Relaxed structures from a DFT study of an O vacancy holding one H in amorphous In-Zn oxide (In:Zn = 1:5)

They can include metastable forms and reference structures, such as a clean host or a free molecule. Learned potentials proposed many of the starting structures, and made any amorphous part.

A periodic cell (In12O78Zn60), relaxed in r2SCAN:
150
Lattice="12.3083 0 0 0 12.3083 0 0 0 12.3083" pbc="T T T"
O 2.874 4.882 0.039
Zn 9.934 7.68 0
Zn 6.695 0.362 0.141
O 0.554 0.393 0.151
Zn 8.647 10.135 0.159
Zn 6.377 3.18 0.313
Zn 7.326 6.504 0.338
O 9.668 5.72 0.432
Zn 9.449 2.039 0.692
O 0.435 6.706 0.869
O 5.001 9.994 0.884
O 3.017 7.992 1.016
Zn 3.098 10.083 0.988
Zn 11.33 11.809 1.055
O 3.221 1.402 1.222
O 4.96 4.011 1.285
Zn 3.121 3.337 1.425
O 7.861 2.863 1.549
In 0.384 8.749 1.534
In 2.329 6.119 1.633
Zn 4.865 7.878 1.719
Zn 1.512 0.425 1.832
O 10.596 8.043 1.809
Zn 8.597 4.595 1.935
O 10.255 0.861 2.041
In 11.266 5.819 1.99
O 6.257 0.393 2.055
Zn 6.428 10.474 2.15
O 8.365 10.479 2.071
O 7.254 5.92 2.314
O 12.268 10.633 2.256
O 1.831 4.291 2.513
O 2.772 11.257 2.525
In 4.341 0.279 2.807
O 10.253 4.138 2.825
Zn 5.492 4.935 2.873
O 4.147 6.357 2.936
O 6.134 8.662 3.004
Zn 9.63 9.223 2.995
Zn 6.987 2.054 3.088
Zn 11.18 2.218 3.138
Zn 9.04 12.05 3.075
O 0.446 0.988 3.423
O 1.389 8.247 3.368
Zn 7.316 7.299 3.667
Zn 2.112 10.029 3.933
O 11.984 5.781 3.997
Zn 11.948 11.428 3.98
O 5.864 3.363 4.071
O 10.143 10.806 4.184
O 8.16 1.018 4.285
Zn 1.371 4.579 4.32
Zn 3.127 7.269 4.277
O 5.558 11.327 4.376
O 8.831 8.256 4.531
Zn 5.454 9.366 4.631
O 3.625 0.998 4.748
Zn 10.549 4.691 4.765
Zn 0.392 7.37 4.819
O 3.522 9.062 4.869
O 10.887 2.737 5.023
In 1.571 1.024 5.232
O 1.184 11.21 5.231
O 2.029 6.132 5.4
Zn 7.087 12.16 5.399
Zn 4.675 2.516 5.497
O 1.536 3.111 5.537
O 6.772 6.307 5.473
Zn 9.18 2.075 5.563
Zn 6.464 4.41 5.671
O 11.73 8.621 5.905
Zn 4.485 11.926 5.932
Zn 8.485 7.017 6.035
In 9.775 9.732 5.951
O 9.94 5.733 6.301
O 8.031 3.539 6.381
O 5.853 1.153 6.452
Zn 12.201 2.787 6.482
O 5.695 8.804 6.47
O 4.64 4.109 6.647
O 7.991 10.907 6.584
Zn 2.975 5.208 6.84
Zn 3.727 8.942 6.797
Zn 0.528 10.067 6.777
Zn 5.772 6.951 7.04
Zn 10.953 7.288 7.144
O 11.127 11.088 7.07
O 0.908 1.192 7.389
O 9.227 1.36 7.389
O 9.211 8.209 7.474
Zn 7.29 2.004 7.572
O 3.735 6.99 7.607
Zn 6.498 10.083 7.621
O 4.583 11.121 7.692
Zn 9.385 11.812 7.742
O 11.142 3.619 7.819
O 2.143 9.463 7.779
In 9.168 4.478 7.878
O 0.119 6.815 8.171
O 1.957 4.284 8.326
Zn 1.888 7.606 8.345
Zn 5.097 0.586 8.42
Zn 0.099 4.906 8.393
Zn 12.235 12.148 8.447
Zn 2.006 2.282 8.598
Zn 4.734 3.716 8.648
Zn 10.402 2.062 8.806
O 6.64 3.409 8.892
O 6.492 6.746 8.854
O 3.897 1.938 9.004
O 6.91 0.564 9.052
Zn 3.25 10.448 9.177
O 6.925 9.444 9.402
O 9.045 5.844 9.514
Zn 4.553 6.995 9.467
In 8.416 7.897 9.467
O 9.438 11.05 9.496
O 0.353 10.68 9.599
O 9.147 3.219 9.725
Zn 7.039 5.112 9.78
O 11.433 0.98 9.934
Zn 7.543 11.274 9.867
O 4.252 5.114 9.986
Zn 7.398 2.126 10.247
O 1.813 6.991 10.235
Zn 12.141 7.015 10.24
O 4.077 8.823 10.182
Zn 11.004 10.001 10.227
O 12.125 5.036 10.389
In 2.083 4.795 10.465
O 10.608 8.115 10.524
O 3.076 11.757 10.6
O 1.826 2.566 10.665
Zn 9.927 0.123 10.86
In 10.177 4.519 11.044
In 3.572 1.385 11.191
Zn 1.212 11.355 11.184
Zn 0.084 2.018 11.429
Zn 2.593 8.257 11.428
In 5.838 9.164 11.366
O 5.633 1.742 11.524
O 8.418 1.083 11.625
O 6.911 4.831 11.663
O 7.029 10.921 11.708
O 8.083 8.214 11.75
Zn 4.818 5.306 11.944
O 10.373 10.832 12.005
O 1.466 9.71 12.233
O 10.946 2.991 12.255
O 5.512 7.201 12.253

A periodic cell (HIn12O77Zn60, charge +1), relaxed in r2SCAN:
150
Lattice="12.3083 0 0 0 12.3083 0 0 0 12.3083" pbc="T T T"
O 2.9 4.913 0.038
O 1.405 9.666 0.005
Zn 6.71 0.354 0.126
Zn 8.64 10.133 0.139
Zn 7.336 6.556 0.238
O 0.46 0.456 0.298
Zn 6.353 3.2 0.302
O 9.694 5.72 0.374
Zn 9.435 2.05 0.658
O 0.529 6.67 0.997
O 3.048 7.984 1.05
Zn 3.088 10.076 0.968
O 4.992 10.129 0.958
Zn 11.251 11.803 1.115
O 3.224 1.408 1.188
O 4.995 4.086 1.317
Zn 3.196 3.345 1.405
O 7.858 2.896 1.508
In 0.436 8.694 1.638
In 2.424 6.09 1.717
Zn 4.904 7.884 1.73
Zn 8.617 4.618 1.814
O 10.596 7.969 1.799
Zn 1.525 0.606 1.895
O 6.27 0.494 2.029
In 11.256 5.827 1.987
O 10.246 0.925 2.051
O 8.44 10.528 2.062
O 7.327 5.991 2.255
Zn 6.487 10.504 2.251
O 11.852 10.428 2.358
O 1.898 4.24 2.535
O 2.672 11.252 2.519
In 4.349 0.179 2.636
O 10.222 4.186 2.821
Zn 5.563 5.017 2.892
O 6.253 8.616 2.92
Zn 9.98 9.48 2.928
O 4.187 6.408 3.03
Zn 6.977 2.128 3.067
Zn 9.02 12.126 3.086
Zn 11.127 2.264 3.164
Zn 7.821 7.558 3.194
O 0.448 1.028 3.488
O 1.495 8.291 3.481
O 11.951 5.788 4.043
Zn 2.29 10.019 4.036
Zn 12.009 11.476 4.003
O 5.89 3.437 4.097
O 5.737 11.172 4.217
O 8.132 1.091 4.272
Zn 1.256 4.591 4.261
O 10.155 11.03 4.305
O 9.017 8.327 4.425
Zn 3.21 7.254 4.467
O 3.665 0.903 4.628
Zn 5.655 9.191 4.65
Zn 10.398 4.792 4.76
Zn 0.418 7.363 4.846
O 10.841 2.83 5.02
O 3.728 9.061 5.029
O 1.25 11.206 5.233
In 1.644 1.03 5.261
Zn 4.75 2.382 5.399
Zn 7.169 12.118 5.351
O 2.038 6.084 5.461
Zn 9.145 2.114 5.57
O 1.549 3.166 5.565
Zn 4.586 11.805 5.693
Zn 6.329 4.383 5.801
H 6.454 6.003 5.781
O 11.72 8.625 5.882
In 9.854 9.793 5.948
Zn 8.25 7.388 6.013
O 9.604 5.873 6.2
O 6.499 8.382 6.21
O 5.863 1.044 6.39
O 7.934 3.514 6.405
Zn 12.145 2.747 6.46
Zn 2.715 4.637 6.593
O 8.063 10.907 6.558
O 4.524 3.89 6.653
Zn 0.517 10.056 6.744
Zn 3.752 9.199 6.989
Zn 5.684 6.808 7.09
Zn 10.862 7.252 7.07
O 11.19 11.096 7.153
O 0.887 1.199 7.354
O 9.21 1.358 7.378
O 4.792 10.862 7.361
O 9.25 8.312 7.508
Zn 6.638 9.883 7.484
Zn 7.249 1.948 7.578
O 3.862 7.298 7.608
O 11.051 3.669 7.736
Zn 9.405 11.824 7.748
In 9.086 4.54 7.828
O 2.004 9.417 7.824
O 0.093 6.747 8.029
Zn 1.923 7.425 8.129
Zn 5.059 0.368 8.274
O 1.903 4.175 8.343
Zn 0.067 4.852 8.379
Zn 12.24 12.156 8.484
Zn 1.973 2.192 8.657
Zn 4.649 3.601 8.674
Zn 10.358 2.108 8.794
O 6.558 3.367 8.889
O 6.456 6.726 8.889
O 6.836 0.513 9.022
O 3.871 1.735 8.962
O 6.872 9.421 9.36
O 9.039 5.871 9.486
Zn 4.512 7.038 9.51
In 8.4 7.912 9.473
Zn 2.591 10.255 9.502
O 9.451 11.042 9.491
O 9.082 3.249 9.684
Zn 6.997 5.072 9.749
O 0.474 10.746 9.726
Zn 7.531 11.23 9.803
O 11.423 1.015 9.907
O 4.203 5.101 9.937
O 1.805 6.969 10.133
Zn 12.141 7.024 10.086
Zn 7.327 2.088 10.224
Zn 11.043 10.023 10.23
O 3.943 8.837 10.274
O 12.123 5.04 10.357
In 2.064 4.784 10.473
O 10.664 8.137 10.484
O 1.837 2.528 10.69
Zn 9.906 0.137 10.837
O 3.01 11.667 10.788
In 10.16 4.53 10.986
In 3.589 1.314 11.163
Zn 0.067 2.035 11.434
In 5.721 9.265 11.367
Zn 1.127 11.411 11.433
O 5.62 1.75 11.528
Zn 2.503 8.12 11.495
O 8.401 1.094 11.592
O 6.865 4.862 11.642
O 8.15 8.229 11.726
O 7.021 10.917 11.668
Zn 4.822 5.342 11.904
O 10.374 10.865 11.984
O 10.92 3.008 12.212
O 5.516 7.272 12.222
Zn 9.999 7.687 12.267

A periodic cell (HIn12O77Zn60, charge +1), relaxed in HSE06:
150
Lattice="12.3083 0 0 0 12.3083 0 0 0 12.3083" pbc="T T T"
O 2.887 4.92 0.027
O 1.409 9.663 0.025
Zn 6.693 0.347 0.127
Zn 8.628 10.13 0.144
Zn 7.319 6.561 0.227
O 0.457 0.448 0.298
Zn 6.346 3.202 0.315
O 9.726 5.705 0.364
Zn 9.424 2.045 0.659
O 0.531 6.68 1.02
Zn 3.094 10.064 0.991
O 4.997 10.11 0.953
O 3.046 7.978 1.055
Zn 11.247 11.797 1.113
O 3.213 1.416 1.196
O 4.98 4.093 1.307
Zn 3.182 3.354 1.397
O 7.856 2.903 1.514
In 0.433 8.695 1.643
In 2.424 6.088 1.701
Zn 4.905 7.879 1.722
Zn 8.628 4.625 1.796
O 10.6 7.968 1.793
Zn 1.52 0.605 1.892
O 6.24 0.5 2.034
In 11.259 5.843 1.994
O 10.244 0.924 2.053
O 8.431 10.523 2.068
O 7.335 5.996 2.242
Zn 6.474 10.5 2.266
O 11.852 10.425 2.355
O 1.894 4.257 2.526
O 2.69 11.261 2.524
In 4.33 0.213 2.637
O 10.231 4.207 2.812
Zn 5.564 5.015 2.879
O 6.241 8.612 2.929
Zn 9.98 9.476 2.93
O 4.179 6.402 3.016
Zn 6.99 2.123 3.072
Zn 9.036 12.116 3.094
Zn 11.126 2.268 3.161
Zn 7.81 7.567 3.188
O 0.451 1.027 3.494
O 1.488 8.308 3.479
O 11.954 5.794 4.038
Zn 2.295 10.025 4.039
Zn 12.011 11.473 3.998
O 5.896 3.438 4.096
O 5.75 11.168 4.225
O 8.141 1.084 4.276
Zn 1.265 4.599 4.256
O 10.162 11.015 4.312
Zn 3.207 7.256 4.449
O 9.014 8.321 4.428
O 3.66 0.907 4.629
Zn 5.654 9.191 4.659
Zn 10.408 4.799 4.757
Zn 0.423 7.366 4.838
O 10.835 2.834 5.014
O 3.726 9.059 5.029
O 1.253 11.215 5.23
In 1.643 1.03 5.255
Zn 4.759 2.385 5.397
Zn 7.176 12.114 5.356
O 2.048 6.08 5.45
Zn 9.144 2.119 5.579
O 1.546 3.158 5.552
Zn 4.599 11.809 5.685
Zn 6.341 4.376 5.803
H 6.462 6.009 5.784
O 11.715 8.619 5.883
In 9.857 9.786 5.949
Zn 8.261 7.393 6.02
O 9.615 5.874 6.207
O 6.5 8.378 6.217
O 5.868 1.044 6.389
O 7.948 3.525 6.425
Zn 12.144 2.743 6.45
Zn 2.716 4.628 6.585
O 8.074 10.896 6.555
O 4.529 3.889 6.652
Zn 0.513 10.056 6.732
Zn 3.743 9.2 6.986
Zn 5.683 6.822 7.109
Zn 10.861 7.261 7.083
O 11.185 11.089 7.152
O 0.891 1.196 7.34
O 9.209 1.356 7.382
O 4.793 10.862 7.352
O 9.246 8.317 7.518
Zn 6.644 9.88 7.485
Zn 7.255 1.952 7.587
O 3.861 7.307 7.621
O 11.063 3.675 7.73
Zn 9.403 11.819 7.742
In 9.111 4.55 7.824
O 2.001 9.428 7.824
O 0.095 6.747 8.033
Zn 1.922 7.445 8.154
Zn 5.068 0.365 8.267
O 1.908 4.171 8.342
Zn 0.077 4.855 8.384
Zn 12.229 12.156 8.486
Zn 1.98 2.191 8.648
Zn 4.652 3.597 8.673
Zn 10.347 2.124 8.791
O 6.556 3.355 8.9
O 6.46 6.716 8.903
O 6.837 0.5 9.022
O 3.872 1.727 8.96
O 6.873 9.413 9.366
O 9.043 5.876 9.473
Zn 4.515 7.037 9.514
In 8.384 7.9 9.473
Zn 2.584 10.264 9.505
O 9.448 11.056 9.491
O 9.085 3.278 9.678
O 0.469 10.75 9.731
Zn 7.02 5.057 9.755
Zn 7.534 11.22 9.817
O 11.412 1.022 9.894
O 4.195 5.096 9.939
O 1.81 6.962 10.143
Zn 12.144 7.013 10.084
Zn 7.304 2.069 10.228
Zn 11.032 10.024 10.235
O 3.937 8.847 10.282
O 12.13 5.031 10.358
In 2.07 4.782 10.465
O 10.681 8.137 10.487
O 1.846 2.529 10.69
Zn 9.902 0.141 10.834
O 3.007 11.685 10.785
In 10.176 4.52 10.984
In 3.584 1.318 11.149
Zn 0.068 2.021 11.427
In 5.705 9.27 11.367
Zn 1.133 11.4 11.439
O 5.6 1.748 11.541
Zn 2.502 8.12 11.502
O 8.387 1.093 11.592
O 6.86 4.859 11.646
O 8.163 8.216 11.719
O 7.005 10.907 11.672
Zn 4.817 5.337 11.897
O 10.359 10.873 11.984
O 10.908 2.989 12.192
O 5.509 7.282 12.204
Zn 10.004 7.666 12.255

A periodic cell (In12O78Zn60), relaxed in HSE06:
150
Lattice="12.3083 0 0 0 12.3083 0 0 0 12.3083" pbc="T T T"
O 2.866 4.881 0.027
Zn 6.678 0.359 0.142
O 0.553 0.386 0.153
Zn 8.637 10.139 0.163
Zn 6.37 3.185 0.323
Zn 7.313 6.511 0.332
O 9.695 5.708 0.419
Zn 9.44 2.03 0.694
O 0.443 6.709 0.899
O 5.008 9.975 0.884
O 3.015 7.982 1.022
Zn 3.105 10.07 1.003
Zn 11.332 11.8 1.055
O 3.22 1.403 1.232
O 4.952 4.022 1.279
Zn 3.12 3.338 1.421
In 0.392 8.746 1.542
O 7.859 2.869 1.552
In 2.337 6.109 1.617
Zn 4.867 7.874 1.715
Zn 1.517 0.429 1.83
O 10.603 8.044 1.797
Zn 8.606 4.602 1.912
O 10.257 0.86 2.044
In 11.266 5.839 1.997
O 6.231 0.4 2.06
O 8.362 10.478 2.076
Zn 6.426 10.46 2.158
O 7.262 5.928 2.308
O 12.261 10.62 2.256
O 1.844 4.302 2.511
O 2.781 11.259 2.526
In 4.33 0.285 2.809
O 10.259 4.164 2.814
Zn 5.497 4.939 2.863
O 4.142 6.357 2.928
O 6.124 8.658 3.02
Zn 9.637 9.224 2.994
Zn 6.992 2.052 3.089
Zn 11.182 2.219 3.137
Zn 9.052 12.045 3.083
O 0.45 0.986 3.426
O 1.387 8.265 3.373
Zn 7.31 7.299 3.675
Zn 2.117 10.039 3.94
O 11.985 5.787 3.992
Zn 11.953 11.427 3.973
O 5.874 3.372 4.075
O 10.148 10.8 4.192
O 8.16 1.014 4.288
Zn 1.377 4.583 4.316
Zn 3.118 7.274 4.26
O 5.554 11.332 4.379
O 8.839 8.256 4.527
Zn 5.441 9.375 4.64
O 3.62 1.002 4.743
Zn 10.555 4.699 4.759
Zn 0.397 7.371 4.814
O 3.515 9.06 4.876
O 10.871 2.743 5.013
In 1.573 1.027 5.223
O 1.185 11.222 5.232
O 2.038 6.131 5.395
Zn 7.087 12.158 5.401
Zn 4.688 2.518 5.49
O 1.515 3.099 5.519
O 6.783 6.31 5.485
Zn 9.17 2.082 5.571
Zn 6.472 4.415 5.679
O 11.725 8.616 5.906
In 9.78 9.728 5.949
Zn 4.489 11.935 5.93
Zn 8.501 7.024 6.029
O 9.946 5.737 6.303
O 8.038 3.552 6.404
O 5.856 1.155 6.453
Zn 12.186 2.765 6.473
O 5.687 8.805 6.477
O 4.644 4.107 6.65
O 7.996 10.896 6.577
Zn 2.984 5.213 6.84
Zn 3.718 8.928 6.798
Zn 0.525 10.065 6.768
Zn 5.776 6.958 7.047
O 11.12 11.079 7.072
Zn 10.95 7.297 7.154
O 0.907 1.19 7.379
O 9.225 1.358 7.39
O 9.208 8.216 7.479
Zn 7.294 2.011 7.583
O 3.734 6.99 7.613
Zn 6.502 10.074 7.622
O 4.581 11.127 7.69
Zn 9.376 11.807 7.733
O 11.148 3.627 7.811
O 2.14 9.464 7.783
In 9.191 4.49 7.874
O 0.119 6.812 8.17
O 1.962 4.282 8.33
Zn 5.105 0.585 8.416
Zn 0.109 4.903 8.397
Zn 1.886 7.612 8.357
Zn 12.22 12.151 8.45
Zn 2.008 2.28 8.593
Zn 4.733 3.708 8.653
Zn 10.389 2.081 8.803
O 6.634 3.399 8.906
O 6.495 6.74 8.859
O 3.895 1.928 9.004
O 6.912 0.554 9.053
Zn 3.261 10.451 9.176
O 6.932 9.438 9.409
O 9.046 5.849 9.498
Zn 4.559 6.991 9.466
In 8.406 7.888 9.463
O 9.435 11.066 9.495
O 0.342 10.689 9.608
O 9.146 3.246 9.72
Zn 7.058 5.099 9.781
O 11.421 0.993 9.92
Zn 7.548 11.268 9.882
O 4.244 5.111 9.986
Zn 7.386 2.113 10.249
O 1.815 6.984 10.239
Zn 12.139 7.007 10.226
O 4.081 8.824 10.19
Zn 10.99 10.005 10.228
O 12.128 5.03 10.389
In 2.088 4.794 10.459
O 10.612 8.115 10.515
O 3.078 11.765 10.603
O 1.837 2.566 10.67
Zn 9.926 0.129 10.857
In 10.193 4.508 11.043
In 3.569 1.383 11.179
Zn 1.218 11.34 11.189
Zn 0.088 2.003 11.424
Zn 2.594 8.25 11.433
In 5.834 9.162 11.366
O 5.614 1.743 11.536
O 8.406 1.082 11.625
O 6.906 4.832 11.666
O 8.09 8.208 11.747
O 7.013 10.913 11.713
Zn 4.816 5.305 11.936
O 10.359 10.843 12.004
O 10.935 2.973 12.236
O 5.508 7.209 12.241
O 1.472 9.701 12.249
Zn 9.939 7.664 12.293

A periodic cell (HIn12O77Zn60, charge -1), relaxed in r2SCAN:
150
Lattice="12.3083 0 0 0 12.3083 0 0 0 12.3083" pbc="T T T"
O 1.485 9.72 0.01
O 2.896 4.841 0.062
O 0.571 0.345 0.173
Zn 6.694 0.368 0.172
Zn 8.629 10.175 0.159
O 9.671 5.816 0.276
Zn 7.482 6.388 0.278
Zn 6.425 3.205 0.401
Zn 9.49 2.17 0.784
O 0.49 6.692 0.887
O 3.078 7.96 1.029
O 5.043 9.981 0.957
Zn 11.319 11.816 1.048
Zn 3.144 10.03 1.056
O 3.249 1.404 1.236
O 4.998 4.053 1.36
Zn 3.181 3.336 1.473
In 0.39 8.709 1.55
O 7.877 2.911 1.655
In 2.375 6.095 1.652
Zn 4.947 7.85 1.745
Zn 1.556 0.514 1.816
In 11.225 5.772 1.848
O 10.569 7.992 1.78
O 10.283 0.862 2.046
O 6.226 0.394 2.094
O 8.411 10.505 2.088
O 7.352 5.987 2.239
O 11.848 10.441 2.329
Zn 6.458 10.501 2.263
O 10.51 3.896 2.363
O 2.696 11.234 2.528
O 1.878 4.286 2.551
Zn 8.618 4.454 2.595
In 4.308 0.235 2.842
Zn 5.569 5.043 2.89
Zn 9.967 9.468 2.915
O 4.17 6.395 2.996
O 6.23 8.646 3.021
Zn 6.948 2.022 3.108
Zn 11.301 2.245 3.091
Zn 9.037 12.115 3.084
Zn 7.774 7.537 3.232
O 0.495 0.974 3.422
O 1.366 8.277 3.402
O 11.821 5.746 3.937
Zn 2.14 10.032 4.014
Zn 11.959 11.483 3.987
O 6.075 3.529 4.125
O 8.126 1.021 4.326
Zn 1.225 4.574 4.299
Zn 3.057 7.263 4.298
O 10.121 10.96 4.303
O 5.628 11.224 4.404
O 8.939 8.274 4.52
Zn 10.262 4.751 4.622
O 3.637 0.917 4.726
Zn 5.526 9.24 4.688
Zn 0.269 7.327 4.762
Zn 7.708 4.484 4.859
O 3.564 9.041 4.882
O 10.848 2.813 4.957
O 1.16 11.219 5.24
In 1.638 1.05 5.255
O 1.913 6.135 5.377
Zn 7.103 12.128 5.431
O 1.496 3.137 5.536
Zn 9.227 2.033 5.584
Zn 5.283 2.991 5.811
H 6.996 6.112 5.807
O 11.716 8.619 5.895
Zn 4.517 11.979 5.91
Zn 8.381 7.057 5.978
In 9.778 9.737 5.957
Zn 12.145 2.804 6.426
O 9.892 5.791 6.353
O 5.868 1.24 6.472
O 8.024 3.477 6.469
O 5.742 8.44 6.455
O 7.947 10.849 6.614
O 4.69 4.528 6.829
Zn 3.766 8.824 6.805
Zn 0.535 10.047 6.773
Zn 2.825 5.25 6.863
Zn 5.638 6.441 7.033
Zn 10.905 7.304 7.147
O 11.127 11.025 7.149
O 0.902 1.19 7.378
O 9.263 1.301 7.389
O 9.137 8.226 7.441
Zn 6.477 9.858 7.548
O 4.671 11.07 7.631
Zn 7.352 1.982 7.671
O 3.606 7.003 7.676
O 11.147 3.61 7.822
O 2.178 9.493 7.76
Zn 9.367 11.761 7.764
In 9.189 4.503 7.879
O 0.082 6.841 8.178
Zn 5.097 0.579 8.385
O 1.919 4.284 8.358
Zn 0.071 4.927 8.396
Zn 1.827 7.672 8.4
Zn 12.259 12.123 8.446
Zn 1.988 2.287 8.585
Zn 4.694 3.772 8.729
Zn 10.409 2.057 8.816
O 6.443 6.688 8.835
O 6.578 3.366 8.944
O 3.894 1.946 8.966
O 6.882 0.574 9.095
Zn 3.307 10.443 9.15
In 8.391 7.894 9.45
O 6.883 9.41 9.389
O 9.02 5.855 9.513
Zn 4.551 7.031 9.466
O 9.384 11.075 9.533
O 0.38 10.655 9.621
O 9.117 3.217 9.672
Zn 7.038 5.084 9.752
Zn 7.472 11.237 9.828
O 11.417 0.917 9.906
O 4.194 5.164 10.033
Zn 12.094 7.035 10.239
O 4.088 8.837 10.231
Zn 10.979 10.063 10.208
Zn 7.349 2.141 10.32
O 1.762 7.03 10.283
O 12.116 5.06 10.392
In 2.048 4.821 10.502
O 10.584 8.17 10.456
O 3.096 11.766 10.564
O 1.837 2.551 10.659
Zn 9.855 0.181 10.887
In 10.152 4.508 11.015
In 3.593 1.395 11.166
Zn 1.254 11.319 11.191
Zn 0.107 1.943 11.369
In 5.874 9.129 11.422
Zn 2.6 8.262 11.46
O 5.618 1.773 11.596
O 6.886 4.774 11.624
O 8.397 1.156 11.709
O 8.075 8.26 11.713
O 7.004 10.941 11.699
Zn 4.845 5.313 11.955
O 10.355 10.865 11.988
O 10.928 2.893 12.057
O 5.601 7.165 12.294
Zn 9.943 7.753 12.251

A periodic cell (HIn12O77Zn60, charge -1), relaxed in HSE06:
150
Lattice="12.3083 0 0 0 12.3083 0 0 0 12.3083" pbc="T T T"
O 1.488 9.71 0.026
O 2.882 4.845 0.052
O 0.563 0.338 0.174
Zn 6.673 0.362 0.176
Zn 8.613 10.18 0.169
O 9.696 5.803 0.267
Zn 7.468 6.387 0.272
Zn 6.414 3.207 0.408
Zn 9.479 2.157 0.779
O 0.495 6.698 0.911
O 3.08 7.952 1.031
O 5.054 9.961 0.961
Zn 11.312 11.807 1.047
Zn 3.153 10.015 1.069
O 3.236 1.409 1.245
O 4.984 4.059 1.35
Zn 3.17 3.341 1.465
In 2.379 6.093 1.637
In 0.39 8.708 1.557
O 7.87 2.905 1.654
Zn 4.951 7.843 1.741
Zn 1.551 0.509 1.813
O 10.578 7.993 1.768
In 11.232 5.781 1.851
O 10.279 0.86 2.046
O 6.196 0.404 2.102
O 8.401 10.503 2.098
O 7.349 5.988 2.232
O 11.846 10.434 2.326
Zn 6.447 10.491 2.29
O 10.524 3.913 2.355
O 1.886 4.303 2.548
O 2.709 11.234 2.524
Zn 8.624 4.455 2.573
In 4.287 0.257 2.828
Zn 5.564 5.041 2.88
Zn 9.966 9.462 2.917
O 4.161 6.391 2.986
O 6.222 8.632 3.038
Zn 6.957 2.022 3.116
Zn 11.292 2.248 3.089
Zn 9.05 12.107 3.093
Zn 7.767 7.533 3.239
O 0.493 0.97 3.421
O 1.367 8.293 3.4
O 11.828 5.754 3.929
Zn 2.152 10.04 4.016
Zn 11.96 11.48 3.98
O 6.078 3.537 4.125
O 8.13 1.016 4.33
Zn 1.241 4.579 4.298
Zn 3.055 7.269 4.283
O 10.127 10.951 4.309
O 5.646 11.214 4.409
O 8.945 8.28 4.515
Zn 10.279 4.755 4.62
O 3.62 0.892 4.711
Zn 5.519 9.236 4.699
Zn 0.28 7.329 4.757
Zn 7.703 4.507 4.87
O 3.56 9.038 4.892
O 10.844 2.81 4.954
In 1.635 1.047 5.243
O 1.16 11.224 5.235
O 1.925 6.136 5.375
Zn 7.112 12.121 5.434
O 1.484 3.118 5.517
Zn 9.216 2.052 5.585
Zn 5.298 3.008 5.813
H 7.001 6.131 5.791
O 11.715 8.614 5.895
Zn 4.528 11.976 5.894
Zn 8.417 7.064 5.981
In 9.787 9.735 5.957
Zn 12.14 2.788 6.419
O 9.91 5.798 6.363
O 5.869 1.246 6.468
O 8.03 3.498 6.483
O 5.739 8.437 6.465
O 7.96 10.84 6.612
O 4.697 4.535 6.837
Zn 3.759 8.819 6.81
Zn 0.535 10.047 6.761
Zn 2.838 5.265 6.871
Zn 5.642 6.445 7.049
O 11.123 11.02 7.147
Zn 10.911 7.318 7.164
O 0.906 1.185 7.366
O 9.259 1.305 7.386
O 9.145 8.238 7.452
Zn 6.487 9.849 7.55
O 4.67 11.075 7.626
Zn 7.359 1.991 7.676
O 3.603 7.008 7.689
O 11.156 3.617 7.815
O 2.175 9.498 7.769
Zn 9.366 11.763 7.756
In 9.212 4.513 7.873
O 0.089 6.84 8.184
Zn 5.107 0.584 8.367
O 1.925 4.285 8.36
Zn 0.081 4.927 8.402
Zn 1.83 7.681 8.417
Zn 12.244 12.128 8.451
Zn 1.992 2.289 8.576
Zn 4.694 3.771 8.735
Zn 10.395 2.076 8.81
O 6.448 6.678 8.848
O 3.893 1.94 8.964
O 6.573 3.356 8.953
O 6.883 0.565 9.091
Zn 3.321 10.449 9.151
In 8.382 7.884 9.449
O 6.892 9.401 9.395
O 9.023 5.861 9.499
Zn 4.558 7.028 9.472
O 9.38 11.094 9.53
O 0.363 10.667 9.632
O 9.117 3.247 9.666
Zn 7.062 5.068 9.755
Zn 7.475 11.232 9.84
O 11.404 0.934 9.894
O 4.185 5.161 10.036
Zn 12.094 7.027 10.231
O 4.095 8.84 10.242
Zn 10.961 10.066 10.211
Zn 7.325 2.123 10.32
O 1.764 7.023 10.29
O 12.12 5.053 10.393
In 2.052 4.821 10.497
O 10.587 8.169 10.453
O 3.094 11.773 10.569
O 1.844 2.55 10.661
Zn 9.85 0.187 10.883
In 10.166 4.5 11.015
In 3.588 1.394 11.143
Zn 1.257 11.304 11.198
Zn 0.105 1.932 11.365
In 5.874 9.125 11.426
Zn 2.6 8.257 11.465
O 5.594 1.768 11.604
O 6.88 4.77 11.626
O 8.378 1.155 11.706
O 8.077 8.253 11.714
O 6.987 10.934 11.702
O 10.913 2.878 12.041
Zn 4.842 5.311 11.95
O 10.333 10.875 11.989
Zn 9.942 7.735 12.24
O 5.596 7.169 12.281
